Relaxed structures from a DFT study of (CH3)3CNH adsorbed on N-terminated ε-TaN(10-11)

They can include metastable forms and reference structures, such as a clean host or a free molecule. Learned potentials proposed many of the starting structures, and made any amorphous part.

A slab (C4H10N49Ta48), relaxed in rev-vdW-DF2 with the first 56 atoms held:
111
Lattice="10.7408 0 0 0 10.4199 0 0 0 27.5" pbc="T T F"
N 3.712 1.023 6
N 9.083 3.628 6
N 3.712 6.233 6
N 9.083 8.838 6
Ta 5.541 0 6.553
Ta 0.17 2.605 6.553
Ta 5.541 5.21 6.553
Ta 0.17 7.815 6.553
Ta 2.224 0 6.961
N 7.594 0.559 6.961
Ta 7.594 2.605 6.961
N 2.224 3.164 6.961
Ta 2.224 5.21 6.961
N 7.594 5.769 6.961
Ta 7.594 7.815 6.961
N 2.224 8.374 6.961
Ta 9.648 0 7.369
Ta 4.277 2.605 7.369
Ta 9.648 5.21 7.369
Ta 4.277 7.815 7.369
N 0.735 1.023 7.922
N 6.106 3.628 7.922
N 0.735 6.233 7.922
N 6.106 8.838 7.922
N 5.292 1.023 8.447
N 10.662 3.628 8.447
N 5.292 6.233 8.447
N 10.662 8.838 8.447
Ta 7.12 0 9
Ta 1.75 2.605 9
Ta 7.12 5.21 9
Ta 1.75 7.815 9
Ta 3.803 0 9.408
N 9.174 0.559 9.408
Ta 9.174 2.605 9.408
N 3.803 3.164 9.408
Ta 3.803 5.21 9.408
N 9.174 5.769 9.408
Ta 9.174 7.815 9.408
N 3.803 8.374 9.408
Ta 0.486 0 9.816
Ta 5.857 2.605 9.816
Ta 0.486 5.21 9.816
Ta 5.857 7.815 9.816
N 2.315 1.023 10.369
N 7.685 3.628 10.369
N 2.315 6.233 10.369
N 7.685 8.838 10.369
N 6.872 1.023 10.894
N 1.501 3.628 10.894
N 6.872 6.233 10.894
N 1.501 8.838 10.894
Ta 8.7 0 11.447
Ta 3.33 2.605 11.447
Ta 8.7 5.21 11.447
Ta 3.33 7.815 11.447
Ta 0.012 2.6 11.844
Ta 5.394 5.186 11.848
N 5.383 8.37 11.84
N 0.014 0.558 11.858
N 5.38 3.148 11.86
N 0.013 5.771 11.86
Ta 0.026 7.81 11.864
Ta 5.38 10.415 11.853
Ta 2.073 0.003 12.27
Ta 7.433 2.597 12.267
Ta 2.066 5.211 12.271
Ta 7.442 7.811 12.262
N 3.887 1.031 12.8
N 9.269 3.633 12.794
N 3.91 6.221 12.785
N 9.275 8.837 12.796
N 8.406 0.996 13.338
N 3.039 3.606 13.338
N 8.413 6.209 13.335
N 3.068 8.801 13.333
Ta 10.342 0.034 13.936
Ta 4.965 2.591 13.938
Ta 10.349 5.247 13.939
Ta 5.009 7.807 13.897
N 1.591 0.632 14.263
Ta 1.477 2.623 14.257
N 6.992 3.171 14.323
Ta 6.871 5.186 14.264
N 1.643 5.824 14.331
N 7.014 8.405 14.322
Ta 6.833 10.413 14.259
Ta 1.534 7.84 14.371
Ta 9.095 2.644 14.592
Ta 3.734 5.239 14.594
Ta 9.105 7.846 14.596
Ta 3.685 10.336 14.681
N 5.39 6.182 15.149
N 5.342 0.941 15.161
N 10.732 3.6 15.161
N 10.689 8.838 15.185
N 2.577 9.277 16.142
H 1.672 9.744 16.287
H 3.1 6.604 16.819
H 5.031 8.19 16.922
H 1.454 7.09 17.348
C 2.97 8.678 17.464
C 2.53 7.21 17.551
H 4.822 9.816 17.634
C 4.482 8.77 17.68
H 1.151 9.421 18.416
H 2.537 0.127 18.492
H 2.742 6.792 18.547
C 2.243 9.488 18.548
H 4.746 8.363 18.668
H 2.493 9.112 19.551

A slab (C4H10N49Ta48), relaxed in rev-vdW-DF2 with the first 56 atoms held:
111
Lattice="10.7408 0 0 0 10.4199 0 0 0 27.5" pbc="T T F"
N 3.712 1.023 6
N 9.083 3.628 6
N 3.712 6.233 6
N 9.083 8.838 6
Ta 5.541 0 6.553
Ta 0.17 2.605 6.553
Ta 5.541 5.21 6.553
Ta 0.17 7.815 6.553
Ta 2.224 0 6.961
N 7.594 0.559 6.961
Ta 7.594 2.605 6.961
N 2.224 3.164 6.961
Ta 2.224 5.21 6.961
N 7.594 5.769 6.961
Ta 7.594 7.815 6.961
N 2.224 8.374 6.961
Ta 9.648 0 7.369
Ta 4.277 2.605 7.369
Ta 9.648 5.21 7.369
Ta 4.277 7.815 7.369
N 0.735 1.023 7.922
N 6.106 3.628 7.922
N 0.735 6.233 7.922
N 6.106 8.838 7.922
N 5.292 1.023 8.447
N 10.662 3.628 8.447
N 5.292 6.233 8.447
N 10.662 8.838 8.447
Ta 7.12 0 9
Ta 1.75 2.605 9
Ta 7.12 5.21 9
Ta 1.75 7.815 9
Ta 3.803 0 9.408
N 9.174 0.559 9.408
Ta 9.174 2.605 9.408
N 3.803 3.164 9.408
Ta 3.803 5.21 9.408
N 9.174 5.769 9.408
Ta 9.174 7.815 9.408
N 3.803 8.374 9.408
Ta 0.486 0 9.816
Ta 5.857 2.605 9.816
Ta 0.486 5.21 9.816
Ta 5.857 7.815 9.816
N 2.315 1.023 10.369
N 7.685 3.628 10.369
N 2.315 6.233 10.369
N 7.685 8.838 10.369
N 6.872 1.023 10.894
N 1.501 3.628 10.894
N 6.872 6.233 10.894
N 1.501 8.838 10.894
Ta 8.7 0 11.447
Ta 3.33 2.605 11.447
Ta 8.7 5.21 11.447
Ta 3.33 7.815 11.447
N 0.012 0.555 11.84
Ta 5.382 5.205 11.843
Ta 0.023 7.791 11.848
Ta 0.01 2.6 11.852
N 5.385 3.164 11.858
N 0.01 5.753 11.86
N 5.383 8.376 11.86
Ta 5.397 10.415 11.864
Ta 7.443 2.608 12.269
Ta 2.063 5.202 12.267
Ta 7.436 7.816 12.271
Ta 2.071 10.416 12.263
N 3.904 1.022 12.796
N 9.257 3.636 12.8
N 3.899 6.238 12.794
N 9.28 8.826 12.785
N 8.438 0.986 13.334
N 3.036 3.601 13.338
N 8.409 6.211 13.337
N 3.043 8.813 13.335
Ta 4.972 2.639 13.936
Ta 10.336 5.197 13.938
Ta 4.979 7.851 13.939
Ta 10.379 10.412 13.897
N 1.643 0.59 14.322
Ta 1.462 2.598 14.258
N 6.961 3.238 14.262
Ta 6.847 5.228 14.257
N 1.622 5.777 14.322
Ta 1.501 7.79 14.264
N 7.013 8.429 14.331
Ta 6.904 0.024 14.371
Ta 3.736 0.032 14.596
Ta 3.724 5.249 14.592
Ta 9.105 7.843 14.593
Ta 9.054 2.523 14.681
N 0.019 8.786 15.149
N 5.32 1.023 15.184
N 10.713 3.546 15.161
N 5.362 6.204 15.161
N 7.951 1.477 16.149
H 7.042 1.937 16.289
H 8.367 9.223 16.846
H 10.378 0.308 16.909
H 6.762 9.785 17.418
C 8.345 0.886 17.475
H 10.242 1.955 17.592
C 7.848 9.858 17.589
C 9.863 0.924 17.663
H 6.576 1.719 18.451
H 8.008 2.787 18.483
C 7.672 1.741 18.56
H 8.071 9.442 18.584
H 10.126 0.525 18.655
H 7.925 1.368 19.563

A slab (C4H10N49Ta48), relaxed in rev-vdW-DF2 with the first 56 atoms held:
111
Lattice="10.7408 0 0 0 10.4199 0 0 0 27.5" pbc="T T F"
N 3.712 1.023 6
N 9.083 3.628 6
N 3.712 6.233 6
N 9.083 8.838 6
Ta 5.541 0 6.553
Ta 0.17 2.605 6.553
Ta 5.541 5.21 6.553
Ta 0.17 7.815 6.553
Ta 2.224 0 6.961
N 7.594 0.559 6.961
Ta 7.594 2.605 6.961
N 2.224 3.164 6.961
Ta 2.224 5.21 6.961
N 7.594 5.769 6.961
Ta 7.594 7.815 6.961
N 2.224 8.374 6.961
Ta 9.648 0 7.369
Ta 4.277 2.605 7.369
Ta 9.648 5.21 7.369
Ta 4.277 7.815 7.369
N 0.735 1.023 7.922
N 6.106 3.628 7.922
N 0.735 6.233 7.922
N 6.106 8.838 7.922
N 5.292 1.023 8.447
N 10.662 3.628 8.447
N 5.292 6.233 8.447
N 10.662 8.838 8.447
Ta 7.12 0 9
Ta 1.75 2.605 9
Ta 7.12 5.21 9
Ta 1.75 7.815 9
Ta 3.803 0 9.408
N 9.174 0.559 9.408
Ta 9.174 2.605 9.408
N 3.803 3.164 9.408
Ta 3.803 5.21 9.408
N 9.174 5.769 9.408
Ta 9.174 7.815 9.408
N 3.803 8.374 9.408
Ta 0.486 0 9.816
Ta 5.857 2.605 9.816
Ta 0.486 5.21 9.816
Ta 5.857 7.815 9.816
N 2.315 1.023 10.369
N 7.685 3.628 10.369
N 2.315 6.233 10.369
N 7.685 8.838 10.369
N 6.872 1.023 10.894
N 1.501 3.628 10.894
N 6.872 6.233 10.894
N 1.501 8.838 10.894
Ta 8.7 0 11.447
Ta 3.33 2.605 11.447
Ta 8.7 5.21 11.447
Ta 3.33 7.815 11.447
N 0.012 0.555 11.84
Ta 5.382 5.205 11.844
Ta 0.023 7.79 11.848
Ta 0.01 2.6 11.852
N 5.385 3.164 11.858
N 0.01 5.753 11.86
N 5.383 8.376 11.86
Ta 5.397 10.415 11.864
Ta 7.443 2.608 12.269
Ta 2.063 5.202 12.267
Ta 7.436 7.816 12.271
Ta 2.071 10.416 12.263
N 3.904 1.022 12.796
N 9.257 3.636 12.8
N 3.899 6.238 12.795
N 9.28 8.826 12.785
N 8.439 0.986 13.333
N 3.036 3.601 13.339
N 8.409 6.211 13.337
N 3.043 8.813 13.335
Ta 4.972 2.639 13.936
Ta 10.336 5.196 13.938
Ta 4.979 7.851 13.939
Ta 10.379 10.412 13.897
N 1.643 0.59 14.322
Ta 1.462 2.598 14.258
N 6.962 3.237 14.262
Ta 6.848 5.228 14.257
N 1.622 5.777 14.322
Ta 1.501 7.79 14.264
N 7.013 8.429 14.331
Ta 6.905 0.024 14.371
Ta 3.736 0.031 14.596
Ta 3.724 5.248 14.592
Ta 9.104 7.843 14.593
Ta 9.055 2.522 14.681
N 0.019 8.786 15.148
N 5.32 1.022 15.184
N 10.713 3.546 15.161
N 5.362 6.204 15.161
N 7.952 1.469 16.147
H 7.043 1.931 16.291
H 8.389 9.21 16.832
H 10.383 0.309 16.902
H 6.775 9.758 17.393
C 8.347 0.871 17.469
H 10.238 1.95 17.598
C 7.859 9.839 17.574
C 9.864 0.916 17.66
H 6.572 1.684 18.448
H 7.997 2.761 18.492
H 10.128 0.511 18.649
C 7.668 1.713 18.559
H 8.077 9.42 18.568
H 7.921 1.333 19.56

A slab (C4H10N49Ta48), relaxed in rev-vdW-DF2 with the first 56 atoms held:
111
Lattice="10.7408 0 0 0 10.4199 0 0 0 27.5" pbc="T T F"
N 3.712 1.023 6
N 9.083 3.628 6
N 3.712 6.233 6
N 9.083 8.838 6
Ta 5.541 0 6.553
Ta 0.17 2.605 6.553
Ta 5.541 5.21 6.553
Ta 0.17 7.815 6.553
Ta 2.224 0 6.961
N 7.594 0.559 6.961
Ta 7.594 2.605 6.961
N 2.224 3.164 6.961
Ta 2.224 5.21 6.961
N 7.594 5.769 6.961
Ta 7.594 7.815 6.961
N 2.224 8.374 6.961
Ta 9.648 0 7.369
Ta 4.277 2.605 7.369
Ta 9.648 5.21 7.369
Ta 4.277 7.815 7.369
N 0.735 1.023 7.922
N 6.106 3.628 7.922
N 0.735 6.233 7.922
N 6.106 8.838 7.922
N 5.292 1.023 8.447
N 10.662 3.628 8.447
N 5.292 6.233 8.447
N 10.662 8.838 8.447
Ta 7.12 0 9
Ta 1.75 2.605 9
Ta 7.12 5.21 9
Ta 1.75 7.815 9
Ta 3.803 0 9.408
N 9.174 0.559 9.408
Ta 9.174 2.605 9.408
N 3.803 3.164 9.408
Ta 3.803 5.21 9.408
N 9.174 5.769 9.408
Ta 9.174 7.815 9.408
N 3.803 8.374 9.408
Ta 0.486 0 9.816
Ta 5.857 2.605 9.816
Ta 0.486 5.21 9.816
Ta 5.857 7.815 9.816
N 2.315 1.023 10.369
N 7.685 3.628 10.369
N 2.315 6.233 10.369
N 7.685 8.838 10.369
N 6.872 1.023 10.894
N 1.501 3.628 10.894
N 6.872 6.233 10.894
N 1.501 8.838 10.894
Ta 8.7 0 11.447
Ta 3.33 2.605 11.447
Ta 8.7 5.21 11.447
Ta 3.33 7.815 11.447
Ta 0.012 2.6 11.844
Ta 5.394 5.185 11.847
N 5.383 8.37 11.839
N 0.014 0.558 11.858
N 5.38 3.148 11.861
N 0.013 5.771 11.86
Ta 0.026 7.81 11.863
Ta 5.38 10.415 11.853
Ta 2.073 0.003 12.27
Ta 7.433 2.597 12.267
Ta 2.066 5.211 12.271
Ta 7.442 7.811 12.262
N 3.887 1.03 12.801
N 9.269 3.633 12.795
N 3.91 6.221 12.785
N 9.274 8.837 12.795
N 8.406 0.996 13.339
N 3.039 3.606 13.338
N 8.413 6.208 13.335
N 3.068 8.801 13.332
Ta 10.342 0.034 13.936
Ta 4.965 2.591 13.938
Ta 10.349 5.247 13.938
Ta 5.009 7.808 13.896
N 1.592 0.632 14.264
Ta 1.477 2.623 14.257
N 6.992 3.171 14.323
Ta 6.871 5.185 14.264
N 1.643 5.825 14.329
N 7.015 8.406 14.322
Ta 6.833 10.413 14.258
Ta 1.534 7.84 14.37
Ta 9.095 2.644 14.593
Ta 3.733 5.24 14.595
Ta 9.106 7.846 14.596
Ta 3.686 10.333 14.68
N 5.391 6.183 15.148
N 5.341 0.94 15.162
N 10.732 3.6 15.161
N 10.688 8.838 15.184
N 2.575 9.261 16.137
H 1.675 9.739 16.286
H 3.206 6.591 16.789
H 5.049 8.263 16.931
H 1.518 6.999 17.266
C 2.582 7.161 17.506
C 2.963 8.648 17.455
C 4.467 8.795 17.7
H 4.763 9.855 17.69
H 1.099 9.29 18.391
H 2.433 0.052 18.52
H 2.777 6.74 18.504
C 2.184 9.4 18.544
H 4.734 8.368 18.679
H 2.432 9.009 19.542

A slab (C4H10N49Ta48), relaxed in rev-vdW-DF2 with the first 56 atoms held:
111
Lattice="10.7408 0 0 0 10.4199 0 0 0 27.5" pbc="T T F"
N 3.712 1.023 6
N 9.083 3.628 6
N 3.712 6.233 6
N 9.083 8.838 6
Ta 5.541 0 6.553
Ta 0.17 2.605 6.553
Ta 5.541 5.21 6.553
Ta 0.17 7.815 6.553
Ta 2.224 0 6.961
N 7.594 0.559 6.961
Ta 7.594 2.605 6.961
N 2.224 3.164 6.961
Ta 2.224 5.21 6.961
N 7.594 5.769 6.961
Ta 7.594 7.815 6.961
N 2.224 8.374 6.961
Ta 9.648 0 7.369
Ta 4.277 2.605 7.369
Ta 9.648 5.21 7.369
Ta 4.277 7.815 7.369
N 0.735 1.023 7.922
N 6.106 3.628 7.922
N 0.735 6.233 7.922
N 6.106 8.838 7.922
N 5.292 1.023 8.447
N 10.662 3.628 8.447
N 5.292 6.233 8.447
N 10.662 8.838 8.447
Ta 7.12 0 9
Ta 1.75 2.605 9
Ta 7.12 5.21 9
Ta 1.75 7.815 9
Ta 3.803 0 9.408
N 9.174 0.559 9.408
Ta 9.174 2.605 9.408
N 3.803 3.164 9.408
Ta 3.803 5.21 9.408
N 9.174 5.769 9.408
Ta 9.174 7.815 9.408
N 3.803 8.374 9.408
Ta 0.486 0 9.816
Ta 5.857 2.605 9.816
Ta 0.486 5.21 9.816
Ta 5.857 7.815 9.816
N 2.315 1.023 10.369
N 7.685 3.628 10.369
N 2.315 6.233 10.369
N 7.685 8.838 10.369
N 6.872 1.023 10.894
N 1.501 3.628 10.894
N 6.872 6.233 10.894
N 1.501 8.838 10.894
Ta 8.7 0 11.447
Ta 3.33 2.605 11.447
Ta 8.7 5.21 11.447
Ta 3.33 7.815 11.447
N 5.383 3.16 11.839
Ta 0.012 7.81 11.844
Ta 5.394 10.395 11.847
N 0.013 0.562 11.86
Ta 0.026 2.6 11.863
Ta 5.38 5.205 11.853
N 0.014 5.769 11.858
N 5.38 8.357 11.861
Ta 2.066 0.002 12.271
Ta 7.442 2.601 12.262
Ta 2.073 5.213 12.27
Ta 7.433 7.807 12.267
N 3.91 1.011 12.785
N 9.274 3.627 12.795
N 3.887 6.24 12.801
N 9.269 8.842 12.795
N 8.413 0.998 13.335
N 3.068 3.591 13.332
N 8.406 6.206 13.339
N 3.039 8.816 13.339
Ta 10.349 0.037 13.938
Ta 5.01 2.598 13.896
Ta 10.342 5.244 13.936
Ta 4.965 7.801 13.938
N 1.643 0.615 14.33
N 7.014 3.196 14.322
Ta 6.832 5.203 14.258
N 1.592 5.842 14.264
Ta 1.477 7.832 14.257
N 6.992 8.381 14.323
Ta 6.871 10.395 14.264
Ta 1.534 2.63 14.37
Ta 3.733 0.03 14.595
Ta 9.106 2.636 14.596
Ta 9.095 7.854 14.593
Ta 3.686 5.124 14.681
N 5.391 0.973 15.148
N 10.688 3.628 15.184
N 5.341 6.15 15.161
N 10.732 8.809 15.161
N 2.574 4.053 16.138
H 1.675 4.53 16.286
H 3.206 1.386 16.786
H 5.051 3.058 16.93
H 1.522 1.791 17.274
C 2.587 1.953 17.508
C 2.965 3.441 17.456
C 4.469 3.591 17.698
H 4.764 4.651 17.686
H 1.1 4.082 18.392
H 2.788 1.53 18.504
C 2.186 4.192 18.545
H 2.434 5.264 18.522
H 4.739 3.166 18.677
H 2.433 3.802 19.543
